Relaxed structures from a DFT study of an adlayer of Me-amd on Ru(10-11)

They can include metastable forms and reference structures, such as a clean host or a free molecule. Learned potentials proposed many of the starting structures, and made any amorphous part.

A slab (C16H36N8Ru96), relaxed in rev-vdW-DF2 with the first 48 atoms held:
156
Lattice="12.7002 0 0 -2.2867 12.4927 0 0 0 25" pbc="T T F"
Ru -0.196 1.928 6
Ru 6.154 1.928 6
Ru 1.54 4.01 6
Ru 7.89 4.01 6
Ru 3.275 6.092 6
Ru 9.625 6.092 6
Ru -1.339 8.174 6
Ru 5.011 8.174 6
Ru 0.396 10.256 6
Ru 6.746 10.256 6
Ru 2.132 12.338 6
Ru 8.482 12.338 6
Ru 2.401 1.528 6.343
Ru 8.751 1.528 6.343
Ru 4.136 3.61 6.343
Ru 10.486 3.61 6.343
Ru -0.478 5.692 6.343
Ru 5.872 5.692 6.343
Ru 1.257 7.774 6.343
Ru 7.607 7.774 6.343
Ru 2.993 9.856 6.343
Ru 9.343 9.856 6.343
Ru -1.622 11.938 6.343
Ru 4.728 11.938 6.343
Ru 4.419 1.61 8.058
Ru 10.769 1.61 8.058
Ru -0.196 3.692 8.058
Ru 6.154 3.692 8.058
Ru 1.54 5.774 8.058
Ru 7.89 5.774 8.058
Ru 3.275 7.856 8.058
Ru 9.625 7.856 8.058
Ru -1.339 9.939 8.058
Ru 5.011 9.939 8.058
Ru 0.396 12.021 8.058
Ru 6.746 12.021 8.058
Ru 0.665 1.21 8.401
Ru 7.015 1.21 8.401
Ru 2.401 3.292 8.401
Ru 8.751 3.292 8.401
Ru 4.136 5.374 8.401
Ru 10.486 5.374 8.401
Ru -0.478 7.456 8.401
Ru 5.872 7.456 8.401
Ru 1.257 9.539 8.401
Ru 7.607 9.539 8.401
Ru 2.993 11.621 8.401
Ru 9.343 11.621 8.401
Ru 2.684 1.316 10.132
Ru 9.021 1.289 10.149
Ru 4.42 3.388 10.149
Ru 10.746 3.369 10.132
Ru -0.201 5.47 10.112
Ru 6.14 5.459 10.112
Ru 1.527 7.535 10.149
Ru 7.891 7.562 10.132
Ru 3.253 9.616 10.132
Ru 9.627 9.634 10.149
Ru -1.354 11.705 10.112
Ru 5.006 11.717 10.112
Ru 5.275 0.893 10.465
Ru 11.628 0.897 10.465
Ru 0.659 3.002 10.478
Ru 7 2.98 10.499
Ru 2.393 5.071 10.499
Ru 8.723 5.058 10.477
Ru 4.135 7.144 10.465
Ru 10.481 7.14 10.465
Ru -0.494 9.226 10.499
Ru 5.865 9.248 10.478
Ru 1.229 11.305 10.478
Ru 7.599 11.317 10.499
Ru 1.006 0.954 12.106
Ru 10.799 5.085 12.106
Ru 6.213 7.201 12.106
Ru 3.306 11.332 12.106
Ru 7.327 0.901 12.161
Ru 9.039 2.987 12.209
Ru 2.753 3.064 12.209
Ru 4.497 5.124 12.161
Ru -0.167 7.147 12.161
Ru 1.545 9.234 12.209
Ru 7.959 9.311 12.209
Ru 9.703 11.37 12.161
Ru 3.553 0.599 12.383
Ru 11.608 2.644 12.383
Ru 8.76 6.845 12.383
Ru 4.114 8.89 12.383
Ru 0.617 4.644 12.516
Ru 7.1 4.804 12.516
Ru 5.824 10.891 12.516
Ru -0.394 11.05 12.516
Ru 9.932 0.535 12.576
Ru 5.326 2.627 12.576
Ru 2.438 6.781 12.576
Ru 10.532 8.874 12.576
N 7.949 3.551 13.946
N 2.003 4.035 13.946
N 0.456 9.797 13.946
N 7.21 10.282 13.947
N 6.495 1.597 13.977
N 3.664 5.817 13.977
N -0.998 7.843 13.977
N 8.871 12.064 13.977
C 6.684 2.958 14.286
C 2.358 5.387 14.286
C -0.81 9.204 14.286
C 7.566 11.634 14.286
H 0.212 0.495 14.616
H 11.109 5.951 14.617
H 5.417 6.743 14.617
H 3.616 12.198 14.619
H 1.528 2.147 14.691
H 9.721 4.36 14.69
H 6.733 8.394 14.691
H 2.227 10.606 14.69
C 11.891 0.337 14.994
C 5.876 0.738 14.996
C 4.396 6.583 14.994
C 11.081 6.984 14.995
C 1.683 3.159 15.084
C 8.754 4.025 15.083
C 6.888 9.406 15.084
C 1.26 10.271 15.084
H 4.825 1.01 15.192
H 11.434 1.321 15.19
H 10.031 7.257 15.191
H 3.939 7.568 15.19
H 9.257 0.798 15.538
H 4.947 3.248 15.538
C 6.017 3.497 15.535
C 1.708 5.946 15.535
H 1.76 7.043 15.538
H 10.154 9.494 15.537
C -1.477 9.743 15.535
C 6.917 12.193 15.536
H 0.772 3.476 15.622
H 6.106 4.588 15.557
H 8.277 4.864 15.621
H 0.651 5.661 15.558
H 5.977 9.724 15.621
H -1.387 10.834 15.557
H 0.783 11.11 15.621
H 5.86 11.909 15.56
H 2.53 3.133 15.796
H 8.932 3.197 15.796
H 1.439 9.443 15.796
H 7.734 9.38 15.797
H 6.442 0.792 15.943
H 4.446 6.018 15.942
H -1.052 7.038 15.942
H 9.654 12.263 15.941
H 6.473 3.091 16.458
H 2.19 5.571 16.458
H -1.021 9.337 16.457
H 7.399 11.818 16.458

A slab (C16H36N8Ru96), relaxed in rev-vdW-DF2 with the first 48 atoms held:
156
Lattice="12.7002 0 0 -2.2867 12.4927 0 0 0 25" pbc="T T F"
Ru -0.196 1.928 6
Ru 6.154 1.928 6
Ru 1.54 4.01 6
Ru 7.89 4.01 6
Ru 3.275 6.092 6
Ru 9.625 6.092 6
Ru -1.339 8.174 6
Ru 5.011 8.174 6
Ru 0.396 10.256 6
Ru 6.746 10.256 6
Ru 2.132 12.338 6
Ru 8.482 12.338 6
Ru 2.401 1.528 6.343
Ru 8.751 1.528 6.343
Ru 4.136 3.61 6.343
Ru 10.486 3.61 6.343
Ru -0.478 5.692 6.343
Ru 5.872 5.692 6.343
Ru 1.257 7.774 6.343
Ru 7.607 7.774 6.343
Ru 2.993 9.856 6.343
Ru 9.343 9.856 6.343
Ru -1.622 11.938 6.343
Ru 4.728 11.938 6.343
Ru 4.419 1.61 8.058
Ru 10.769 1.61 8.058
Ru -0.196 3.692 8.058
Ru 6.154 3.692 8.058
Ru 1.54 5.774 8.058
Ru 7.89 5.774 8.058
Ru 3.275 7.856 8.058
Ru 9.625 7.856 8.058
Ru -1.339 9.939 8.058
Ru 5.011 9.939 8.058
Ru 0.396 12.021 8.058
Ru 6.746 12.021 8.058
Ru 0.665 1.21 8.401
Ru 7.015 1.21 8.401
Ru 2.401 3.292 8.401
Ru 8.751 3.292 8.401
Ru 4.136 5.374 8.401
Ru 10.486 5.374 8.401
Ru -0.478 7.456 8.401
Ru 5.872 7.456 8.401
Ru 1.257 9.539 8.401
Ru 7.607 9.539 8.401
Ru 2.993 11.621 8.401
Ru 9.343 11.621 8.401
Ru 2.687 1.292 10.13
Ru 9.017 1.302 10.105
Ru 4.406 3.389 10.106
Ru 10.769 3.37 10.131
Ru -0.212 5.46 10.143
Ru 6.148 5.472 10.143
Ru 1.523 7.549 10.106
Ru 7.894 7.539 10.131
Ru 3.276 9.617 10.131
Ru 9.612 9.635 10.105
Ru -1.346 11.718 10.143
Ru 4.995 11.707 10.143
Ru 5.247 0.914 10.48
Ru 11.602 0.921 10.479
Ru 0.672 2.973 10.481
Ru 6.995 2.971 10.483
Ru 2.401 5.077 10.483
Ru 8.754 5.05 10.481
Ru 4.109 7.167 10.48
Ru 10.454 7.161 10.479
Ru -0.499 9.217 10.483
Ru 5.879 9.219 10.481
Ru 1.26 11.296 10.481
Ru 7.607 11.324 10.483
Ru 2.757 3.024 12.107
Ru 9.079 2.99 12.106
Ru 1.585 9.236 12.106
Ru 7.964 9.27 12.106
Ru 1.036 0.941 12.178
Ru 7.309 0.929 12.183
Ru 4.466 5.136 12.184
Ru 10.818 5.058 12.178
Ru -0.184 7.175 12.183
Ru 6.243 7.188 12.178
Ru 3.325 11.304 12.178
Ru 9.672 11.382 12.184
Ru 0.677 4.721 12.397
Ru 7.035 4.731 12.396
Ru -0.459 10.977 12.397
Ru 5.884 10.967 12.397
Ru 9.848 0.512 12.522
Ru 5.333 2.713 12.523
Ru 2.355 6.758 12.523
Ru 10.54 8.96 12.522
Ru 3.583 0.538 12.581
Ru 11.673 2.625 12.582
Ru 8.791 6.784 12.581
Ru 4.18 8.871 12.581
N 6.245 1.498 13.937
N 3.714 6.082 13.938
N -1.249 7.745 13.937
N 8.92 12.329 13.937
N 0.167 1.608 13.967
N 10.006 5.793 13.968
N 5.374 7.855 13.968
N 2.511 12.041 13.967
C 4.997 0.9 14.3
C 11.573 1.171 14.301
C 10.204 7.145 14.301
C 4.08 7.418 14.3
H 7.975 2.421 14.618
H 1.916 2.558 14.551
H 9.383 3.902 14.551
H 3.118 4.214 14.62
H 0.477 8.679 14.615
H 7.123 8.806 14.552
H 1.892 10.15 14.553
H 8.315 10.462 14.617
C 7.044 2.032 15.048
C 0.942 2.308 14.994
C 9.453 4.905 14.993
C 3.335 5.2 15.049
C -0.452 8.286 15.045
C 6.148 8.556 14.994
C 1.963 11.153 14.995
C 8.532 11.447 15.046
H 0.463 3.243 15.332
H 8.447 5.21 15.328
H 5.669 9.49 15.332
H 0.959 11.456 15.335
C 4.371 1.403 15.585
H 9.887 1.5 15.602
C 10.966 1.698 15.585
H 4.371 2.499 15.602
H 6.537 2.851 15.587
H 2.44 5.553 15.59
C 9.576 7.649 15.584
H 2.393 7.747 15.602
C 3.473 7.945 15.584
H 9.575 8.746 15.6
H -0.963 9.102 15.584
H 7.636 11.803 15.583
H 3.333 1.064 15.667
H 11.112 2.78 15.665
H 8.538 7.31 15.665
H 3.62 9.027 15.665
H 7.292 1.222 15.76
H 4.178 5.102 15.76
H -0.2 7.477 15.759
H 9.372 11.348 15.761
H 1.101 1.645 15.865
H 10.131 4.869 15.866
H 6.307 7.893 15.866
H 2.647 11.117 15.865
H 4.92 1.041 16.474
H 11.42 1.224 16.475
H 10.124 7.29 16.475
H 3.927 7.471 16.474

A slab (C16H36N8Ru96), relaxed in rev-vdW-DF2 with the first 48 atoms held:
156
Lattice="12.7002 0 0 -2.2867 12.4927 0 0 0 25" pbc="T T F"
Ru -0.196 1.928 6
Ru 6.154 1.928 6
Ru 1.54 4.01 6
Ru 7.89 4.01 6
Ru 3.275 6.092 6
Ru 9.625 6.092 6
Ru -1.339 8.174 6
Ru 5.011 8.174 6
Ru 0.396 10.256 6
Ru 6.746 10.256 6
Ru 2.132 12.338 6
Ru 8.482 12.338 6
Ru 2.401 1.528 6.343
Ru 8.751 1.528 6.343
Ru 4.136 3.61 6.343
Ru 10.486 3.61 6.343
Ru -0.478 5.692 6.343
Ru 5.872 5.692 6.343
Ru 1.257 7.774 6.343
Ru 7.607 7.774 6.343
Ru 2.993 9.856 6.343
Ru 9.343 9.856 6.343
Ru -1.622 11.938 6.343
Ru 4.728 11.938 6.343
Ru 4.419 1.61 8.058
Ru 10.769 1.61 8.058
Ru -0.196 3.692 8.058
Ru 6.154 3.692 8.058
Ru 1.54 5.774 8.058
Ru 7.89 5.774 8.058
Ru 3.275 7.856 8.058
Ru 9.625 7.856 8.058
Ru -1.339 9.939 8.058
Ru 5.011 9.939 8.058
Ru 0.396 12.021 8.058
Ru 6.746 12.021 8.058
Ru 0.665 1.21 8.401
Ru 7.015 1.21 8.401
Ru 2.401 3.292 8.401
Ru 8.751 3.292 8.401
Ru 4.136 5.374 8.401
Ru 10.486 5.374 8.401
Ru -0.478 7.456 8.401
Ru 5.872 7.456 8.401
Ru 1.257 9.539 8.401
Ru 7.607 9.539 8.401
Ru 2.993 11.621 8.401
Ru 9.343 11.621 8.401
Ru 2.683 1.317 10.13
Ru 4.415 3.388 10.149
Ru 10.758 3.374 10.139
Ru -0.2 5.472 10.111
Ru 6.135 5.46 10.108
Ru 7.888 7.549 10.141
Ru 3.25 9.616 10.143
Ru 9.638 9.629 10.117
Ru -1.354 11.705 10.106
Ru 9.027 1.296 10.163
Ru 1.527 7.537 10.152
Ru 5.014 11.705 10.153
Ru 5.283 0.888 10.472
Ru 11.612 0.897 10.472
Ru 0.655 2.998 10.479
Ru 7.002 2.978 10.491
Ru 8.728 5.048 10.482
Ru 2.389 5.073 10.499
Ru 4.131 7.147 10.471
Ru 10.485 7.131 10.47
Ru -0.483 9.225 10.496
Ru 5.857 9.25 10.476
Ru 1.238 11.307 10.485
Ru 7.592 11.319 10.501
Ru 0.986 0.935 12.119
Ru 7.335 0.926 12.146
Ru 10.81 5.09 12.113
Ru 6.215 7.205 12.113
Ru 7.975 9.272 12.125
Ru 3.3 11.336 12.111
Ru 9.693 11.348 12.12
Ru 9.037 3.022 12.186
Ru 2.748 3.057 12.207
Ru 4.489 5.116 12.164
Ru -0.175 7.162 12.169
Ru 1.543 9.243 12.215
Ru 3.543 0.596 12.387
Ru 11.625 2.632 12.393
Ru 8.75 6.832 12.395
Ru 4.134 8.899 12.395
Ru 9.959 0.527 12.511
Ru 0.619 4.662 12.517
Ru 7.079 4.794 12.52
Ru 5.922 10.919 12.51
Ru -0.439 11.052 12.523
Ru 5.325 2.61 12.593
Ru 2.436 6.79 12.579
Ru 10.488 8.887 12.568
N 7.973 3.567 13.944
N 1.985 4.007 13.944
N 6.546 1.592 13.963
N 3.642 5.799 13.979
N -1.011 7.901 13.975
N 0.456 9.836 13.951
C 6.718 2.953 14.285
C 2.338 5.359 14.285
C -0.817 9.264 14.279
N 10.036 0.225 14.543
N 6.232 10.956 14.55
H 11.113 6.015 14.642
H 5.35 6.835 14.597
H 3.65 12.183 14.551
H 11.11 2.012 14.723
H 1.374 2.138 14.656
H 9.726 4.414 14.684
H 4.624 9.638 14.737
H 2.188 10.723 14.689
C 6.062 0.684 15.006
C 4.371 6.545 15.012
C 11.083 7.051 15.009
C 1.626 3.125 15.068
C 8.76 4.076 15.078
C 1.236 10.351 15.085
H 10.033 7.318 15.213
C 7.107 11.74 15.196
C 10.937 1.088 15.304
H 3.837 7.457 15.321
C 5.496 9.966 15.331
H 5.097 1.002 15.433
H 11.923 0.613 15.463
H 4.982 3.209 15.544
C 6.051 3.461 15.547
H 0.623 5.629 15.549
C 1.679 5.922 15.528
H 1.717 7.019 15.521
H 6.109 9.07 15.538
H 10.125 9.535 15.505
C -1.518 9.831 15.502
H -1.485 10.929 15.468
H 0.759 3.5 15.639
H 6.137 4.552 15.593
H 8.271 4.923 15.589
H 0.725 11.175 15.613
H 6.816 0.607 15.812
H 2.488 3.014 15.753
H 8.938 3.266 15.809
H 1.445 9.536 15.804
H 4.528 5.91 15.902
H -1.04 7.119 15.949
H 10.514 1.387 16.28
H 5.113 10.375 16.283
H -1.053 9.49 16.445
H 6.51 3.036 16.459
H 2.161 5.559 16.456
C 7.412 11.484 16.657
H 7.277 10.425 16.906
H 8.448 11.753 16.892
H 6.755 12.068 17.324

A slab (C20H45N10Ru96), relaxed in rev-vdW-DF2 with the first 48 atoms held:
171
Lattice="12.7002 0 0 -2.2867 12.4927 0 0 0 25" pbc="T T F"
Ru -0.196 1.928 6
Ru 6.154 1.928 6
Ru 1.54 4.01 6
Ru 7.89 4.01 6
Ru 3.275 6.092 6
Ru 9.625 6.092 6
Ru -1.339 8.174 6
Ru 5.011 8.174 6
Ru 0.396 10.256 6
Ru 6.746 10.256 6
Ru 2.132 12.338 6
Ru 8.482 12.338 6
Ru 2.401 1.528 6.343
Ru 8.751 1.528 6.343
Ru 4.136 3.61 6.343
Ru 10.486 3.61 6.343
Ru -0.478 5.692 6.343
Ru 5.872 5.692 6.343
Ru 1.257 7.774 6.343
Ru 7.607 7.774 6.343
Ru 2.993 9.856 6.343
Ru 9.343 9.856 6.343
Ru -1.622 11.938 6.343
Ru 4.728 11.938 6.343
Ru 4.419 1.61 8.058
Ru 10.769 1.61 8.058
Ru -0.196 3.692 8.058
Ru 6.154 3.692 8.058
Ru 1.54 5.774 8.058
Ru 7.89 5.774 8.058
Ru 3.275 7.856 8.058
Ru 9.625 7.856 8.058
Ru -1.339 9.939 8.058
Ru 5.011 9.939 8.058
Ru 0.396 12.021 8.058
Ru 6.746 12.021 8.058
Ru 0.665 1.21 8.401
Ru 7.015 1.21 8.401
Ru 2.401 3.292 8.401
Ru 8.751 3.292 8.401
Ru 4.136 5.374 8.401
Ru 10.486 5.374 8.401
Ru -0.478 7.456 8.401
Ru 5.872 7.456 8.401
Ru 1.257 9.539 8.401
Ru 7.607 9.539 8.401
Ru 2.993 11.621 8.401
Ru 9.343 11.621 8.401
Ru 2.675 1.293 10.142
Ru 9.026 1.309 10.136
Ru 4.409 3.385 10.128
Ru 6.152 5.477 10.104
Ru 7.883 7.539 10.147
Ru 1.531 7.555 10.142
Ru 9.601 9.616 10.135
Ru 5.005 11.699 10.139
Ru 10.754 3.384 10.165
Ru -0.202 5.454 10.155
Ru 3.269 9.632 10.162
Ru -1.345 11.712 10.151
Ru 5.27 0.864 10.499
Ru 11.617 0.911 10.461
Ru 0.639 2.996 10.487
Ru 7.012 2.989 10.485
Ru 2.371 5.077 10.457
Ru 8.742 5.071 10.484
Ru 10.497 7.145 10.472
Ru 4.13 7.162 10.467
Ru -0.452 9.249 10.511
Ru 5.852 9.223 10.487
Ru 1.265 11.303 10.548
Ru 7.577 11.308 10.473
Ru 0.953 0.97 12.109
Ru 7.336 0.951 12.124
Ru 2.715 3.051 12.098
Ru 4.461 5.09 12.099
Ru 10.81 5.117 12.145
Ru -0.159 7.199 12.118
Ru 9.64 11.363 12.101
Ru 9.049 3.065 12.188
Ru 6.198 7.171 12.158
Ru 7.922 9.238 12.193
Ru 1.58 9.306 12.244
Ru 3.325 11.361 12.215
Ru 9.9 0.584 12.386
Ru 5.267 2.659 12.388
Ru 2.41 6.787 12.377
Ru 10.485 8.909 12.397
Ru 3.53 0.599 12.495
Ru 11.669 2.603 12.51
Ru 0.732 4.694 12.528
Ru 6.97 4.693 12.514
Ru 4.176 8.826 12.463
Ru -0.496 11.004 12.518
Ru 5.945 10.982 12.462
Ru 8.806 6.792 12.598
N 8.309 4.02 13.955
N 10.011 5.769 13.97
N 5.471 7.959 14.082
N 6.956 9.801 14.082
C 8.702 5.36 14.296
H 4.437 6.156 14.336
N 1.883 9.42 14.319
N 3.325 11.239 14.301
H 8.511 11.165 14.333
H 7.257 0.022 14.462
N 3.145 0.734 14.537
H -0.961 6.777 14.535
H 0.906 7.602 14.509
N 11.843 2.653 14.564
N 0.739 4.343 14.583
N -0.601 11.413 14.575
H 10.191 1.375 14.658
H 7.644 2.184 14.676
H 4.58 2.257 14.697
H 2.171 5.844 14.704
C 6.087 8.977 14.733
H 10.87 9.734 14.801
C 4.71 7.035 14.941
C 10.807 6.432 15.003
C 2.535 10.395 14.966
C 7.768 10.655 14.964
C 7.828 3.191 15.07
C 1.152 8.466 15.14
C 4.119 12.179 15.082
C 3.698 1.885 15.247
C -0.035 3.465 15.24
C -0.048 12.476 15.178
C 11.016 1.715 15.313
H 2.979 2.723 15.283
H 3.781 7.5 15.314
H 5.829 0.581 15.366
C 1.635 5.169 15.384
H 10.295 7.303 15.444
C -1.532 10.626 15.375
H 6.886 3.569 15.504
H 0.203 8.877 15.519
H 7.167 11.435 15.466
H 11.588 0.819 15.615
H 7.029 5.683 15.603
C 8.092 5.938 15.557
H 8.177 7.033 15.551
H 10.246 11.184 15.606
H 8.298 10.053 15.724
H 11.056 5.713 15.807
H 5.304 6.687 15.804
H 8.59 3.133 15.869
H 2.404 4.575 15.914
H 1.746 8.104 16
H 4.535 11.723 15.997
H 1.095 5.782 16.13
H 10.552 2.163 16.209
C 5.872 9.142 16.216
H 4.023 1.638 16.275
H -1.092 10.296 16.335
H 8.583 5.554 16.473
H 4.863 8.834 16.508
H 6.025 10.176 16.539
C 2.344 10.556 16.462
C 1.824 0.333 16.594
H 0.758 0.128 16.752
H 1.994 1.389 16.816
C 0.014 3.415 16.754
H 6.583 8.512 16.782
H 1.336 10.244 16.757
H 2.476 11.603 16.759
H 3.057 9.952 17.048
H -0.294 2.44 17.143
H 1.022 3.623 17.131
H -0.655 4.176 17.192
H 0.093 12.233 17.339

A slab (C20H45N10Ru96), relaxed in rev-vdW-DF2 with the first 48 atoms held:
171
Lattice="12.7002 0 0 -2.2867 12.4927 0 0 0 25" pbc="T T F"
Ru -0.196 1.928 6
Ru 6.154 1.928 6
Ru 1.54 4.01 6
Ru 7.89 4.01 6
Ru 3.275 6.092 6
Ru 9.625 6.092 6
Ru -1.339 8.174 6
Ru 5.011 8.174 6
Ru 0.396 10.256 6
Ru 6.746 10.256 6
Ru 2.132 12.338 6
Ru 8.482 12.338 6
Ru 2.401 1.528 6.343
Ru 8.751 1.528 6.343
Ru 4.136 3.61 6.343
Ru 10.486 3.61 6.343
Ru -0.478 5.692 6.343
Ru 5.872 5.692 6.343
Ru 1.257 7.774 6.343
Ru 7.607 7.774 6.343
Ru 2.993 9.856 6.343
Ru 9.343 9.856 6.343
Ru -1.622 11.938 6.343
Ru 4.728 11.938 6.343
Ru 4.419 1.61 8.058
Ru 10.769 1.61 8.058
Ru -0.196 3.692 8.058
Ru 6.154 3.692 8.058
Ru 1.54 5.774 8.058
Ru 7.89 5.774 8.058
Ru 3.275 7.856 8.058
Ru 9.625 7.856 8.058
Ru -1.339 9.939 8.058
Ru 5.011 9.939 8.058
Ru 0.396 12.021 8.058
Ru 6.746 12.021 8.058
Ru 0.665 1.21 8.401
Ru 7.015 1.21 8.401
Ru 2.401 3.292 8.401
Ru 8.751 3.292 8.401
Ru 4.136 5.374 8.401
Ru 10.486 5.374 8.401
Ru -0.478 7.456 8.401
Ru 5.872 7.456 8.401
Ru 1.257 9.539 8.401
Ru 7.607 9.539 8.401
Ru 2.993 11.621 8.401
Ru 9.343 11.621 8.401
Ru 9.036 1.299 10.135
Ru 4.416 3.372 10.149
Ru 10.767 3.384 10.139
Ru -0.208 5.451 10.142
Ru 6.149 5.457 10.123
Ru 1.53 7.545 10.13
Ru 3.267 9.636 10.144
Ru 9.616 9.629 10.139
Ru -1.353 11.724 10.149
Ru 2.665 1.292 10.153
Ru 7.893 7.549 10.159
Ru 5.005 11.712 10.16
Ru 5.25 0.901 10.513
Ru 11.6 0.915 10.5
Ru 0.654 2.967 10.487
Ru 7.002 2.971 10.481
Ru 2.396 5.059 10.463
Ru 8.756 5.082 10.489
Ru 4.126 7.148 10.457
Ru 10.48 7.134 10.507
Ru -0.498 9.242 10.481
Ru 5.855 9.229 10.47
Ru 1.279 11.312 10.515
Ru 7.599 11.305 10.483
Ru 7.379 0.973 12.12
Ru 9.056 3.007 12.102
Ru 2.705 3.055 12.12
Ru 4.445 5.12 12.116
Ru -0.154 7.213 12.116
Ru 6.166 7.193 12.11
Ru 1.549 9.271 12.13
Ru 7.896 9.283 12.107
Ru 0.92 0.96 12.178
Ru 10.804 5.118 12.181
Ru 3.32 11.345 12.213
Ru 9.668 11.327 12.153
Ru 6.991 4.753 12.38
Ru 2.403 6.828 12.379
Ru -0.46 10.975 12.417
Ru 3.572 0.556 12.504
Ru 5.293 2.655 12.502
Ru 0.742 4.76 12.472
Ru 8.74 6.826 12.515
Ru 4.145 8.82 12.471
Ru 10.538 8.842 12.518
Ru 5.867 10.974 12.453
Ru 9.932 0.526 12.594
Ru 11.638 2.701 12.627
N -0.083 1.417 13.98
N 8.859 11.96 13.953
H 6.842 0.907 14.196
N 10.932 4.243 14.174
N 4.552 11.269 14.199
C 11.377 0.797 14.349
H 9.063 3.24 14.254
H 8.096 10.071 14.439
N 0.422 4.911 14.511
N 4.19 9.003 14.528
N 3.766 0.666 14.551
N 5.016 2.618 14.561
H 6.627 6.666 14.595
N 8.626 7.279 14.563
N 10.59 8.518 14.567
H -0.21 9.369 14.617
H 1.653 2.349 14.668
H 6.41 4.161 14.722
H 3.843 6.969 14.749
C 9.62 4.032 14.809
H 9.021 4.952 14.783
C 6.977 0.057 14.899
H 2.451 5.142 14.883
C -0.797 4.784 14.991
C 4.393 10.192 15.049
C 8.349 11.016 14.95
H 1.547 11.107 14.952
H -0.08 11.808 14.992
C 0.758 1.874 15.092
C 4.274 1.712 15.216
C 9.585 7.942 15.234
C 5.641 3.677 15.346
C 7.408 6.969 15.311
C -0.996 9.076 15.328
C 0.975 11.997 15.269
H 7.968 0.172 15.368
C 1.498 5.326 15.398
C 3.934 7.857 15.389
H 7.442 11.378 15.461
H 4.926 4.471 15.64
H 1.437 6.404 15.63
H 6.195 0.191 15.663
H 1.061 1.007 15.705
C 10.831 1.187 15.709
H 0.258 2.603 15.748
H 9.135 10.818 15.702
H 9.748 1.022 15.766
H 9.694 3.664 15.846
H 11.018 2.241 15.913
H 7.035 7.843 15.875
H -1.29 9.97 15.912
H 7.547 6.13 16.024
H 2.995 7.983 15.959
H -0.55 8.337 16.021
H 4.758 7.673 16.102
H 6.138 3.288 16.255
H 1.493 4.755 16.346
C 11.574 5.205 16.4
H 1.043 12.079 16.367
H 11.314 0.599 16.512
H 10.547 5.579 16.466
C 4.437 10.399 16.542
C 4.008 1.908 16.696
H -0.449 6 16.735
C 9.477 8.076 16.739
H 5.263 11.063 16.831
H 3.886 2.976 16.918
H 3.504 10.866 16.903
H 3.092 1.399 17.012
H 8.814 8.918 17.004
H 11.671 4.366 17.114
H 4.559 9.45 17.074
H 9.047 7.176 17.199
H 10.449 8.268 17.203
H 4.837 1.539 17.325
